Relaxed structures from a DFT study of the reaction Si-O + HF → Si-F + H-O of one molecule with one Si-O bond in borophosphosilicate glass with three B and two P to 14 Si (modelled as Si28B6P4O75)

They can include metastable forms, forms that only their symmetry keeps from distorting, and reference structures, such as a clean host or a free molecule. Many lattices were held, and may come from another functional. Learned potentials proposed many of the starting structures, and made any amorphous part.

A cell of the film with the gas or its products, at a minimum along the reaction's path (6 B, 1 F, 1 H, 75 O, 4 P and 28 Si atoms), relaxed in r2SCAN+rVV10:
115
Lattice="11.586 -0.1033 0.2494 -0.1051 11.793 0.2544 0.2481 0.2535 11.7058" pbc="T T T"
O 8.396 1.183 0.232
Si 7.291 2.383 0.23
O -0.011 9.702 0.476
O 6.327 6.786 0.655
Si 1.879 6.997 0.709
O 5.879 1.774 0.792
O 2.17 8.623 0.781
O 1.907 11.106 0.832
O 0.304 6.73 0.924
O 9.593 8.009 1.057
O 7.767 3.607 1.158
Si 5.525 10.301 1.192
O 7.105 10.671 1.167
O 0.116 1.052 1.542
O 9.56 5.446 1.729
B 6.067 7.597 1.698
O 5.351 8.771 1.662
Si 10.401 6.796 1.782
Si 1.415 0.143 1.855
O 2.785 6.309 1.881
O 2.611 1.127 2.223
Si 5.562 1.092 2.225
Si 8.859 4.089 2.245
O 4.888 11.366 2.249
O 9.937 2.889 2.375
O 9.381 0.258 2.718
Si 10.511 1.441 2.767
O 6.498 7.153 2.912
O 6.928 1.148 3.077
O 4.559 1.979 3.132
B 3.212 1.802 3.224
O 0.923 10.885 3.269
O 10.649 7.257 3.354
Si 2.802 6.307 3.514
O 8.09 4.398 3.636
Si 8.095 0.245 3.692
O 1.429 7.13 3.907
O 4.122 7.055 4.088
O 7.395 10.539 4.145
O 2.729 4.871 4.21
O 10.973 1.523 4.339
O 2.53 2.299 4.283
Si 5.73 7.133 4.321
O 11.391 5.037 4.354
P 11.533 6.487 4.398
B 1.247 10.533 4.541
O 8.546 0.916 5.104
Si 7.522 4.754 5.098
O 6.38 5.91 5.124
O 2.448 10.911 5.065
Si 2.913 3.594 5.18
O 6.056 8.463 5.192
O 0.331 9.804 5.239
Si 6.381 10.033 5.283
O 5.033 10.898 5.349
Si 9.971 1.495 5.618
O 6.819 3.449 5.74
O 4.444 3.603 5.679
O 11.172 7.174 5.74
O 8.758 5.22 6.055
B 5.594 3.067 6.195
Si 0.283 8.547 6.244
Si 3.624 10.878 6.163
O 9.882 2.908 6.361
O 1.905 3.544 6.451
F 7.194 10.239 6.629
O 10.545 0.429 6.716
O 1.764 8.147 6.706
O 3.634 0.394 6.826
H 6.891 7.872 6.942
Si 9.499 4.266 7.141
O 3.61 9.572 7.106
O 5.563 2.119 7.172
B 2.792 8.566 7.514
O 0.901 1.359 7.704
O 10.906 8.72 7.724
O 10.882 4.909 7.768
Si 4.355 1.349 7.921
Si 1.75 2.752 7.855
O 7.14 7.787 7.87
P 11.035 0.698 8.187
O 8.473 4.04 8.347
O 3.193 2.351 8.446
O 1.123 6.128 8.74
O 3.044 7.93 8.678
O 8.752 9.844 8.689
O 5.926 4.666 8.792
O 0.933 3.693 8.89
O 3.675 5.418 8.941
Si 7.348 9.043 8.866
Si 10.325 9.615 8.909
O 11.149 11.033 8.946
O 10.183 1.53 9.024
O 6.074 10.048 8.955
O 4.984 0.556 9.155
P 11.63 4.888 9.16
B 5.004 5.555 9.266
Si 2.58 6.549 9.365
Si 7.4 4.388 9.47
Si 5.837 11.23 10.034
O 5.353 6.597 10.097
O 10.793 5.011 10.339
O 7.437 8.338 10.336
O 10.616 8.843 10.298
O 1.986 10.147 10.305
O 7.235 3.127 10.445
O 7.774 5.701 10.354
O 7.322 11.779 10.414
Si 6.805 6.921 10.777
O 2.517 6.681 10.969
O 5.149 10.713 11.415
O 9.558 10.795 11.633
P 1.734 10.09 11.734
Si 8.237 11.705 11.749
Si 10.39 9.431 11.781

A cell of the film after the reaction (6 B, 1 F, 1 H, 75 O, 4 P and 28 Si atoms), relaxed in r2SCAN+rVV10:
115
Lattice="11.586 -0.1033 0.2494 -0.1051 11.793 0.2544 0.2481 0.2535 11.7058" pbc="T T T"
O 8.394 1.183 0.23
Si 7.291 2.384 0.228
O -0.01 9.701 0.48
O 6.318 6.791 0.65
Si 1.881 6.997 0.711
O 5.878 1.777 0.788
O 2.171 8.623 0.781
O 1.908 11.106 0.835
O 0.306 6.727 0.926
O 9.595 8.003 1.05
O 7.766 3.607 1.158
Si 5.524 10.301 1.19
O 7.104 10.671 1.165
O 0.116 1.052 1.545
O 9.562 5.443 1.729
B 6.059 7.597 1.697
O 5.349 8.774 1.667
Si 10.402 6.793 1.78
Si 1.416 0.144 1.857
O 2.788 6.312 1.884
O 2.61 1.129 2.226
Si 5.561 1.095 2.22
Si 8.859 4.088 2.245
O 4.886 11.369 2.243
O 9.935 2.887 2.376
O 9.38 0.256 2.719
Si 10.51 1.439 2.769
O 6.486 7.143 2.909
O 6.928 1.15 3.07
O 4.56 1.981 3.13
B 3.214 1.802 3.226
O 0.924 10.887 3.272
O 10.646 7.257 3.352
Si 2.799 6.305 3.516
O 8.089 4.397 3.636
Si 8.092 0.247 3.69
O 1.425 7.128 3.907
O 4.117 7.05 4.098
O 7.39 10.542 4.145
O 2.723 4.866 4.205
O 10.97 1.522 4.342
O 2.535 2.294 4.29
Si 5.726 7.131 4.322
O 11.384 5.037 4.353
P 11.529 6.486 4.397
B 1.252 10.534 4.543
O 8.54 0.919 5.102
Si 7.523 4.755 5.098
O 6.382 5.912 5.126
O 2.456 10.909 5.061
Si 2.913 3.595 5.181
O 6.056 8.463 5.187
O 0.337 9.805 5.243
Si 6.385 10.031 5.287
O 5.04 10.9 5.365
Si 9.966 1.496 5.619
O 6.82 3.451 5.742
O 4.446 3.615 5.676
O 11.168 7.176 5.738
O 8.759 5.223 6.053
B 5.593 3.072 6.194
Si 0.285 8.544 6.244
Si 3.625 10.878 6.168
O 9.878 2.908 6.362
O 1.908 3.548 6.453
F 7.211 10.227 6.626
O 10.537 0.43 6.718
O 1.764 8.137 6.704
O 3.628 0.393 6.831
H 6.947 7.857 6.934
Si 9.499 4.268 7.141
O 3.603 9.572 7.111
O 5.556 2.121 7.168
B 2.787 8.563 7.515
O 0.897 1.363 7.698
O 10.911 8.718 7.725
O 10.883 4.909 7.768
Si 4.353 1.35 7.922
Si 1.75 2.754 7.856
O 7.152 7.782 7.874
P 11.034 0.7 8.187
O 8.472 4.046 8.346
O 3.19 2.351 8.449
O 1.118 6.128 8.748
O 3.037 7.931 8.682
O 8.758 9.845 8.691
O 5.923 4.667 8.791
O 0.932 3.693 8.892
O 3.672 5.419 8.939
Si 7.353 9.045 8.863
Si 10.331 9.616 8.909
O 6.078 10.05 8.945
O 11.153 11.034 8.944
O 10.184 1.529 9.028
O 4.988 0.557 9.153
P 11.627 4.887 9.162
B 5.001 5.557 9.263
Si 2.577 6.548 9.368
Si 7.399 4.392 9.469
Si 5.84 11.228 10.029
O 5.35 6.602 10.09
O 10.785 5.005 10.338
O 7.433 8.343 10.335
O 10.622 8.845 10.297
O 1.984 10.15 10.307
O 7.236 3.129 10.443
O 7.769 5.705 10.354
O 7.325 11.775 10.411
Si 6.8 6.926 10.773
O 2.519 6.678 10.972
O 5.152 10.707 11.409
O 9.559 10.794 11.636
P 1.733 10.091 11.737
Si 8.238 11.704 11.748
Si 10.392 9.431 11.781

A cell of the film with the gas or its products, at a minimum along the reaction's path (6 B, 1 F, 1 H, 75 O, 4 P and 28 Si atoms), relaxed in r2SCAN+rVV10:
115
Lattice="11.5217 0.0742 -0.0318 0.0749 11.6752 -0.374 -0.0308 -0.3733 11.58" pbc="T T T"
O 1.961 3.362 0.235
O 4.177 7.695 0.299
Si 8.479 8.103 0.285
O 3.737 10.42 0.293
O 6.276 11.05 0.275
Si 7.126 0.687 0.399
Si 3.545 3.659 0.406
O 1.834 6.643 0.411
Si 0.251 0.755 0.509
O 9.145 9.543 0.521
O 3.865 5.238 0.598
P 3.331 6.677 0.89
O 11.098 11.309 0.862
O 8.564 0.446 1.083
O 9.482 5.098 1.125
O 6.418 1.946 1.156
Si 4.991 10.756 1.222
Si 9.572 10.913 1.234
B 1.111 3.199 1.305
O 0.353 2.078 1.438
O 8.246 7.378 1.721
O 4.032 2.948 1.766
Si 5.213 1.969 2.238
O 1.088 4.156 2.279
Si 8.817 5.971 2.314
O 4.624 0.475 2.414
O 5.385 9.666 2.357
O 3.169 6.746 2.457
F 1.835 10.08 2.564
O 9.441 10.761 2.836
O 7.549 5.196 2.961
O 10.004 6.268 3.363
H 2 10.423 3.423
O 5.286 5.548 3.459
O 5.716 2.528 3.681
B 6.594 5.849 3.701
B 5.343 9.772 3.72
Si 1.446 4.02 3.849
Si 3.775 5.966 3.759
O 2.901 4.667 4.104
O 11.306 0.535 4.195
O 1.556 2.454 4.216
Si 10.275 11.083 4.174
O 4.25 10.342 4.317
O 6.368 9.338 4.493
O 6.965 6.818 4.571
O 0.343 4.794 4.726
Si 10.559 5.821 4.805
O 11.006 9.749 4.751
Si 0.969 1.197 5.025
O 3.615 6.99 5.041
O 6.904 0.978 5.17
P 5.753 2.056 5.168
O 8.76 8.583 5.243
O 2.121 0.077 5.256
O 4.434 1.238 5.337
Si 7.2 8.222 5.295
Si 3.747 11.512 5.281
O 9.382 5.001 5.533
O 10.981 7.179 5.587
O 9.218 -0.052 5.715
Si 10.299 8.64 5.704
Si 8.165 1.045 6.247
O 8.82 2.509 6.194
O 5.934 3.107 6.151
O 0.386 1.727 6.425
O 5.306 5.765 6.523
P 4.141 6.639 6.49
Si 9.206 3.969 6.767
O 3.889 11.123 6.828
O 6.822 8.226 6.876
O 4.434 8.04 7.122
O 10.432 9.113 7.239
O 2.896 6.058 7.252
O 1.782 3.69 7.462
O 10.684 3.916 7.461
Si 0.421 2.858 7.564
O 7.567 0.579 7.655
B 5.747 8.055 7.687
O 8.128 4.606 7.757
Si 2.758 4.729 8.211
O 5.979 10.708 8.428
O 4.151 4.012 8.488
Si 10.225 10.076 8.493
Si 4.484 -0.188 8.63
O 10.885 -0.149 8.561
O 4.768 1.405 8.61
Si 7.441 11.412 8.638
O 8.661 10.339 8.815
O 9.408 1.865 8.95
O 0.41 1.999 8.978
O 5.836 7.91 9.017
P 10.664 1.221 9.304
Si 4.971 2.864 9.265
Si 7.553 4.516 9.255
O 6.508 3.296 9.393
O 3.549 11.033 9.418
O 2.108 5.186 9.609
O 6.819 5.884 9.69
O 11.032 9.461 9.741
B 6.598 7.21 9.907
O 0.503 7.264 9.904
B 0.633 8.617 9.975
O 8.827 4.306 10.231
O 1.852 9.16 10.23
O 7.245 0.58 10.396
Si 1.053 5.914 10.575
O 4.326 2.718 10.747
Si 2.725 10.444 10.672
O 10.787 0.898 10.805
O 11.342 4.985 10.838
O 9.47 6.773 11.039
O 7.106 7.878 10.986
Si 9.768 5.18 11.182
O 1.661 -0.055 11.558

A cell of the film with the gas or its products, at a minimum along the reaction's path (6 B, 1 F, 1 H, 75 O, 4 P and 28 Si atoms), relaxed in r2SCAN+rVV10:
115
Lattice="11.5217 0.0742 -0.0318 0.0749 11.6752 -0.374 -0.0308 -0.3733 11.58" pbc="T T T"
O 1.775 0.289 0.014
O 3.869 10.418 0.233
O 1.969 3.349 0.252
O 4.161 7.693 0.323
Si 8.473 8.142 0.257
O 6.402 11.06 0.342
Si 7.205 0.726 0.429
Si 3.552 3.653 0.405
O 1.819 6.625 0.392
Si 0.32 0.718 0.514
O 9.15 9.58 0.477
O 3.857 5.236 0.595
P 3.307 6.668 0.89
O 11.161 11.265 0.853
O 8.662 0.502 1.079
O 9.434 5.133 1.104
O 6.474 1.971 1.185
Si 5.071 10.769 1.218
Si 9.621 10.923 1.218
B 1.12 3.174 1.321
O 0.387 2.037 1.451
O 8.25 7.435 1.704
O 4.066 2.954 1.761
Si 5.249 1.983 2.245
O 1.068 4.136 2.288
Si 8.788 6.015 2.296
O 4.665 0.484 2.397
O 5.391 9.678 2.384
O 3.116 6.733 2.454
F 2.007 10.006 2.554
O 9.47 10.756 2.816
O 7.506 5.266 2.943
H 2.704 10.051 3.194
O 9.975 6.277 3.352
O 5.243 5.566 3.452
O 5.737 2.535 3.696
B 6.543 5.909 3.677
B 5.256 9.793 3.737
Si 3.73 5.966 3.76
Si 1.416 4.011 3.863
O 2.87 4.664 4.117
O 11.361 0.487 4.188
O 1.547 2.451 4.24
O 4.071 10.331 4.232
Si 10.3 11.069 4.162
O 6.886 6.91 4.525
O 6.225 9.42 4.606
O 0.306 4.801 4.721
Si 10.51 5.814 4.796
O 10.975 9.715 4.751
O 3.564 6.998 5.037
Si 0.942 1.212 5.07
O 6.926 0.976 5.18
P 5.757 2.031 5.173
O 8.686 8.643 5.249
O 4.459 1.175 5.281
Si 7.126 8.277 5.314
Si 3.722 11.503 5.309
O 2.097 0.181 5.514
O 9.332 4.977 5.505
O 10.885 7.167 5.607
O 9.248 -0.027 5.691
Si 10.232 8.641 5.71
O 5.888 3.065 6.183
Si 8.182 1.034 6.26
O 8.788 2.517 6.253
O 0.217 1.815 6.376
O 5.265 5.756 6.49
P 4.102 6.633 6.479
Si 9.156 3.996 6.78
O 4.063 11.033 6.797
O 6.781 8.217 6.901
O 4.393 8.028 7.122
O 10.382 9.11 7.244
O 2.866 6.05 7.25
O 1.724 3.706 7.411
Si 0.347 2.902 7.546
O 10.62 3.978 7.512
O 7.6 0.53 7.663
O 8.067 4.659 7.743
B 5.698 8.046 7.702
Si 2.718 4.707 8.187
O 10.901 -0.146 8.528
O 4.101 3.968 8.454
Si 10.252 10.082 8.501
O 6.031 10.704 8.52
Si 4.538 -0.223 8.634
O 4.771 1.378 8.606
Si 7.489 11.425 8.686
O 0.405 2.017 8.943
O 8.707 10.356 8.892
O 9.413 1.839 9.013
O 5.769 7.902 9.032
Si 4.949 2.848 9.245
Si 7.51 4.54 9.248
P 10.692 1.209 9.305
O 6.478 3.309 9.37
O 3.539 10.994 9.362
O 2.078 5.147 9.596
O 6.773 5.895 9.718
O 11.109 9.484 9.722
B 6.556 7.225 9.92
O 0.517 7.26 9.883
B 0.681 8.609 9.975
O 8.796 4.325 10.208
O 1.903 9.12 10.276
O 7.28 0.622 10.424
Si 1.036 5.899 10.558
O 4.318 2.715 10.735
Si 2.786 10.415 10.666
O 10.886 0.86 10.79
O 11.309 4.994 10.827
O 9.446 6.796 11.006
O 7.086 7.913 10.976
Si 9.734 5.201 11.159

A cell of the film with the gas or its products, at a minimum along the reaction's path (6 B, 1 F, 1 H, 75 O, 4 P and 28 Si atoms), relaxed in r2SCAN+rVV10:
115
Lattice="11.5217 0.0742 -0.0318 0.0749 11.6752 -0.374 -0.0308 -0.3733 11.58" pbc="T T T"
O 2.22 3.097 0.058
Si 8.373 8.216 0.113
O 3.963 10.357 0.111
Si 3.741 3.604 0.34
O 6.448 11.2 0.263
Si 0.365 0.603 0.423
O 3.847 5.22 0.432
O 1.855 6.676 0.359
O 9.072 9.636 0.386
Si 7.301 0.855 0.554
O 4.211 7.678 0.575
O 11.167 11.219 0.837
P 3.314 6.598 0.93
B 1.303 3.046 1.083
Si 5.121 10.817 1.108
O 9.356 5.284 1.184
Si 9.627 10.88 1.237
O 8.715 0.541 1.266
O 0.546 1.94 1.318
O 6.574 2.024 1.421
O 7.956 7.517 1.519
O 4.167 3.057 1.793
O 1.208 4.123 1.914
O 5.519 9.741 2.241
O 4.591 0.503 2.266
Si 5.231 1.983 2.334
Si 8.543 6.193 2.254
O 3.032 6.462 2.474
O 9.504 10.525 2.81
O 7.306 5.347 2.866
O 9.546 6.661 3.424
Si 1.135 4.199 3.526
O 5.119 5.356 3.636
B 5.43 9.791 3.597
B 6.378 5.873 3.722
Si 3.576 5.7 3.813
F 2.099 1.014 3.896
O 5.526 2.388 3.876
O 0.284 5.458 4.003
O 0.416 2.894 4.113
O 2.663 4.39 4.06
O 11.187 0.424 4.192
O 4.273 10.188 4.205
Si 10.175 10.982 4.204
O 6.499 9.459 4.363
Si 0.764 1.421 4.644
Si 10.409 5.999 4.613
O 6.701 6.899 4.555
O 10.922 9.717 4.91
O 3.327 6.729 5.073
H 1.801 10.22 5.192
O 9.541 4.813 5.281
Si 7.084 8.28 5.275
O 6.667 0.895 5.44
O 4.18 1.008 5.434
P 5.458 1.905 5.358
O 8.654 8.545 5.369
Si 3.845 11.131 5.438
O 9.03 -0.114 5.635
O 10.816 7.144 5.685
O 2.258 10.935 5.653
Si 10.175 8.61 5.845
O 8.721 2.444 6.144
O 0.83 1.548 6.244
Si 8.063 0.985 6.312
O 5.518 2.984 6.329
P 3.974 6.562 6.499
Si 9.366 3.861 6.588
O 5.184 5.751 6.562
O 6.601 8.342 6.821
O 4.609 10.858 6.829
O 4.228 8.036 6.958
O 10.883 3.664 7.135
Si 0.658 2.676 7.372
O 1.96 3.591 7.383
O 2.82 6.037 7.413
O 10.303 9.04 7.385
B 5.513 8.076 7.578
O 8.448 4.634 7.655
O 7.707 0.546 7.811
Si 2.756 4.65 8.286
O 10.901 -0.171 8.434
O 4.848 1.385 8.624
Si 10.311 10.087 8.586
Si 4.738 -0.232 8.694
O 4.16 4.029 8.679
O 0.583 1.876 8.817
O 9.585 1.945 8.946
O 5.576 7.861 8.903
O 6.194 10.802 8.865
O 6.639 3.362 9.129
Si 7.684 4.587 9.078
O 8.829 10.442 9.114
P 10.804 1.196 9.214
Si 5.119 2.861 9.232
Si 7.564 -0.138 9.267
O 6.947 6 9.35
O 3.587 10.969 9.251
O 1.951 5.01 9.625
B 6.559 7.268 9.662
O 11.285 9.529 9.737
O 0.507 7.223 9.86
B 0.792 8.553 9.917
O 2.071 8.963 10.13
O 8.789 4.387 10.249
Si 2.876 10.311 10.536
O 7.508 0.84 10.572
Si 1.01 5.876 10.584
O 10.958 0.805 10.7
O 7.081 7.991 10.697
O 4.718 2.695 10.81
O 11.275 5.022 10.954
O 9.431 6.859 10.995
Si 9.698 5.271 11.223
O 1.749 -0.29 11.496

A cell of the film after the reaction (6 B, 1 F, 1 H, 75 O, 4 P and 28 Si atoms), relaxed in r2SCAN+rVV10:
115
Lattice="11.5217 0.0742 -0.0318 0.0749 11.6752 -0.374 -0.0308 -0.3733 11.58" pbc="T T T"
O 2.218 3.101 0.074
Si 8.374 8.223 0.103
O 3.996 10.368 0.085
Si 3.74 3.615 0.341
O 1.847 6.663 0.348
O 6.473 11.21 0.28
Si 0.383 0.591 0.425
O 3.849 5.231 0.423
O 9.072 9.645 0.367
Si 7.316 0.871 0.555
O 4.19 7.692 0.585
O 11.176 11.206 0.826
P 3.302 6.602 0.93
B 1.305 3.037 1.1
Si 5.132 10.832 1.107
O 8.74 0.558 1.248
O 9.341 5.286 1.177
Si 9.631 10.884 1.223
O 0.559 1.921 1.331
O 6.59 2.041 1.421
O 7.954 7.528 1.509
O 4.18 3.078 1.793
O 1.195 4.107 1.935
O 4.595 0.525 2.247
Si 8.526 6.198 2.244
Si 5.242 2 2.329
O 5.505 9.758 2.25
O 3.011 6.453 2.47
O 7.28 5.355 2.844
O 9.49 10.533 2.793
O 9.526 6.659 3.419
Si 1.125 4.195 3.546
O 5.101 5.365 3.638
B 5.397 9.813 3.606
B 6.365 5.87 3.721
Si 3.56 5.71 3.817
F 2.104 1.005 3.887
O 5.535 2.404 3.872
O 0.259 5.447 4.008
O 2.651 4.399 4.077
O 11.169 0.423 4.191
O 0.424 2.886 4.153
O 4.257 10.274 4.194
Si 10.166 10.966 4.193
O 6.439 9.428 4.384
Si 0.767 1.395 4.636
Si 10.381 5.99 4.61
O 6.707 6.873 4.572
O 10.881 9.693 4.892
O 3.306 6.745 5.072
O 9.512 4.795 5.261
Si 7.055 8.264 5.292
O 9.099 11.547 5.256
O 6.664 0.882 5.418
P 5.483 1.929 5.357
O 8.619 8.546 5.389
O 4.184 1.068 5.469
Si 3.854 11.18 5.455
O 2.274 10.927 5.634
O 10.771 7.124 5.697
Si 10.149 8.601 5.84
O 8.712 2.428 6.13
Si 8.054 0.97 6.3
O 0.85 1.498 6.253
O 5.598 3.006 6.325
H 1.798 11.297 6.388
P 3.942 6.573 6.499
Si 9.351 3.845 6.567
O 5.148 5.755 6.563
O 6.575 8.32 6.839
O 4.647 10.867 6.825
O 4.199 8.039 6.976
O 10.876 3.635 7.094
Si 0.657 2.668 7.35
O 1.955 3.586 7.352
O 2.787 6.039 7.41
O 10.299 9.037 7.381
O 8.452 4.615 7.65
B 5.484 8.065 7.593
O 7.69 0.544 7.801
Si 2.742 4.644 8.269
O 10.958 -0.189 8.434
O 4.851 1.385 8.625
Si 10.327 10.078 8.581
Si 4.758 -0.233 8.696
O 4.147 4.02 8.658
O 0.594 1.878 8.803
O 9.595 1.906 8.931
O 5.547 7.852 8.92
O 6.207 10.805 8.886
O 6.63 3.373 9.133
Si 7.683 4.59 9.07
O 8.856 10.471 9.111
P 10.826 1.182 9.21
Si 5.113 2.866 9.228
O 3.582 10.961 9.222
Si 7.575 -0.124 9.267
O 6.958 6.011 9.328
O 1.932 4.979 9.613
B 6.554 7.269 9.657
O 11.296 9.516 9.733
O 0.52 7.211 9.844
B 0.804 8.54 9.911
O 2.083 8.955 10.125
O 8.787 4.386 10.241
Si 2.891 10.304 10.524
O 7.512 0.856 10.57
Si 1.006 5.861 10.575
O 10.986 0.809 10.697
O 7.082 7.994 10.687
O 4.706 2.701 10.804
O 11.267 5.018 10.952
O 9.431 6.861 10.987
Si 9.691 5.272 11.219
O 1.764 -0.299 11.489

A cell of the film with the gas or its products, at a minimum along the reaction's path (6 B, 1 F, 1 H, 75 O, 4 P and 28 Si atoms), relaxed in r2SCAN+rVV10:
115
Lattice="11.586 -0.1033 0.2494 -0.1051 11.793 0.2544 0.2481 0.2535 11.7058" pbc="T T T"
O 8.431 1.125 0.426
Si 7.337 2.335 0.412
O -0.053 9.639 0.373
Si 1.88 6.968 0.731
O 2.116 8.603 0.824
O 1.835 11.085 0.81
O 0.318 6.625 0.864
O 9.615 7.831 0.894
O 5.937 1.722 0.989
Si 5.387 10.338 1.245
O 7.792 3.557 1.343
O 6.973 10.691 1.306
B 5.93 7.683 1.405
Si 10.429 6.724 1.738
O 5.172 8.802 1.671
O 9.614 5.366 1.822
Si 1.41 0.079 1.888
O 11.586 0.73 1.928
O 2.743 6.277 1.915
O 2.503 1.196 2.217
O 4.718 11.36 2.316
Si 5.49 1.026 2.378
O 10.009 2.807 2.443
Si 8.943 4.021 2.375
O 6.093 6.799 2.428
Si 10.465 1.342 2.913
O 9.258 0.24 2.969
F 8.264 8.644 2.988
O 4.467 1.96 3.206
B 3.119 1.779 3.274
O 10.716 7.315 3.253
O 1.143 10.789 3.321
O 6.747 0.907 3.37
Si 2.717 6.226 3.538
H 8.152 9.381 3.575
O 8.249 4.286 3.805
Si 8.035 0.242 4.026
O 1.414 7.134 3.979
Si 5.667 7.066 3.982
O 2.51 4.763 4.146
O 4.067 6.843 4.143
O 2.453 2.213 4.376
P 11.477 6.605 4.418
O 10.953 1.49 4.474
O 11.245 5.169 4.511
O 5.915 8.561 4.52
B 1.521 10.589 4.611
O 7.634 10.492 4.722
O 6.543 6.061 4.87
O 2.751 11.001 5.039
Si 7.546 4.832 5.142
Si 2.788 3.574 5.194
O 8.481 1.125 5.306
O 0.619 9.988 5.434
Si 6.422 9.708 5.504
O 4.328 3.715 5.665
O 11.067 7.449 5.651
Si 9.964 1.597 5.757
O 6.7 3.625 5.799
O 5.263 10.8 5.763
B 5.479 3.165 6.171
O 8.686 5.297 6.213
Si 0.234 8.691 6.289
Si 3.74 10.815 6.316
O 9.963 3.032 6.453
O 1.806 3.562 6.484
O 10.462 0.514 6.873
O 1.547 8.053 6.946
O 6.973 9.066 6.876
O 3.65 0.242 7.081
O 5.448 2.135 7.062
O 3.492 9.42 7.063
Si 9.463 4.334 7.263
B 2.702 8.442 7.566
O 10.718 8.972 7.616
O 0.876 1.387 7.793
Si 1.704 2.795 7.904
O 10.8 5.027 7.931
Si 4.341 1.4 7.978
P 10.997 0.801 8.324
O 3.16 2.401 8.448
O 8.422 3.977 8.43
Si 7.212 9.375 8.443
O 8.633 10.133 8.63
O 3.122 7.768 8.66
O 0.881 3.717 8.947
O 1.072 6.137 8.931
Si 10.183 9.779 8.877
O 5.862 4.462 8.95
O 3.594 5.232 9.038
O 5.988 10.299 8.951
O 11.064 11.139 9.112
O 10.195 1.682 9.158
O 5.069 0.834 9.29
P 11.574 4.904 9.303
O 7.277 8.023 9.31
B 4.924 5.368 9.354
Si 2.592 6.462 9.435
Si 7.378 4.298 9.591
O 5.273 6.478 10.091
Si 5.821 11.404 10.124
O 10.412 8.884 10.197
O 2.031 10.075 10.302
O 7.718 5.687 10.374
Si 6.776 6.997 10.448
O 10.749 4.956 10.495
O 7.305 3.081 10.625
O 7.324 11.82 10.563
O 2.621 6.675 11.023
O 5.082 10.814 11.444
Si 10.33 9.356 11.736
P 1.708 10.046 11.719
O 9.453 10.696 11.789
O 6.727 7.732 11.878
Si 8.191 11.669 11.926

A cell of the film with the gas or its products, at a minimum along the reaction's path (6 B, 1 F, 1 H, 75 O, 4 P and 28 Si atoms), relaxed in r2SCAN+rVV10:
115
Lattice="11.586 -0.1033 0.2494 -0.1051 11.793 0.2544 0.2481 0.2535 11.7058" pbc="T T T"
O -0.042 9.658 0.33
O 8.407 1.136 0.414
Si 7.319 2.346 0.476
Si 1.792 6.965 0.638
O 0.204 6.747 0.724
O 2.102 8.581 0.825
O 1.852 11.069 0.841
O 9.523 8.025 0.967
Si 5.464 10.279 1.101
O 7.059 10.583 1.098
O 5.978 1.725 1.163
O 7.821 3.582 1.353
B 5.965 7.628 1.369
O 5.187 8.748 1.505
O 0.156 1.008 1.704
O 9.535 5.477 1.749
Si 10.356 6.831 1.686
O 2.573 6.102 1.759
Si 1.462 0.084 1.922
O 2.686 1.042 2.3
O 4.854 11.242 2.252
O 10.071 2.918 2.425
Si 8.968 4.102 2.364
Si 5.631 0.851 2.481
O 6.141 6.857 2.476
Si 10.629 1.507 2.959
O 9.486 0.349 3.148
O 10.7 7.352 3.219
O 1.023 10.8 3.331
O 6.926 0.624 3.397
B 3.264 1.531 3.425
Si 2.589 5.922 3.366
O 4.619 1.649 3.46
O 8.262 4.391 3.781
O 2.28 4.449 3.92
O 4.02 6.309 3.931
O 1.385 6.924 3.887
Si 5.509 6.911 3.985
F 7.241 9.527 4.085
Si 8.27 0.49 4.224
O 11.076 5.102 4.334
P 11.427 6.516 4.327
O 11.203 1.773 4.489
O 2.547 1.966 4.497
B 1.462 10.509 4.587
O 5.263 8.31 4.736
O 6.559 6.103 4.888
O 2.725 10.866 4.962
O 8.662 1.826 5.087
Si 2.709 3.451 5.117
Si 7.522 4.839 5.13
Si 6.255 9.443 5.345
O 0.58 9.878 5.418
O 4.232 3.784 5.557
O 11.108 7.303 5.618
O 5.287 10.726 5.592
O 8.048 11.128 5.625
Si 10.152 1.931 5.712
O 6.604 3.645 5.693
B 5.376 3.213 6.066
Si 0.32 8.526 6.243
Si 3.779 10.759 6.197
O 8.624 5.245 6.265
O 1.726 3.53 6.4
H 8.565 11.275 6.432
O 10.293 3.225 6.625
O 10.312 0.645 6.747
O 1.72 7.925 6.741
O 6.882 8.894 6.741
O 3.669 0.211 6.93
O 5.336 2.192 6.963
O 3.56 9.414 7.042
Si 9.453 4.393 7.358
B 2.811 8.372 7.446
O 0.764 1.371 7.69
O 10.88 8.671 7.682
Si 1.603 2.769 7.821
Si 4.278 1.38 7.865
O 10.633 5.243 8.115
P 10.911 0.721 8.216
Si 7.187 9.28 8.282
O 3.051 2.324 8.36
O 8.408 3.821 8.442
O 8.678 9.946 8.365
O 3.192 7.711 8.562
O 0.759 3.715 8.826
Si 10.208 9.619 8.767
O 6.068 10.327 8.796
O 11.058 11.013 8.796
O 5.845 4.392 8.918
O 1.101 6.134 8.852
O 3.585 5.173 9.03
O 5.056 0.815 9.154
O 10.117 1.444 9.194
P 11.573 4.957 9.345
B 4.915 5.297 9.341
O 7.207 8.009 9.272
Si 2.616 6.446 9.363
Si 7.347 4.221 9.577
Si 5.859 11.416 9.982
O 5.275 6.396 10.091
O 10.363 8.875 10.188
O 7.751 5.649 10.25
O 2.079 10.09 10.311
Si 6.782 6.937 10.401
O 7.352 11.886 10.424
O 10.915 4.98 10.638
O 7.207 3.085 10.696
O 2.579 6.729 10.932
O 5.141 10.814 11.313
O 9.553 10.841 11.63
Si 10.325 9.444 11.697
P 1.73 10.049 11.722
Si 8.222 11.716 11.786
O 6.797 7.569 11.878
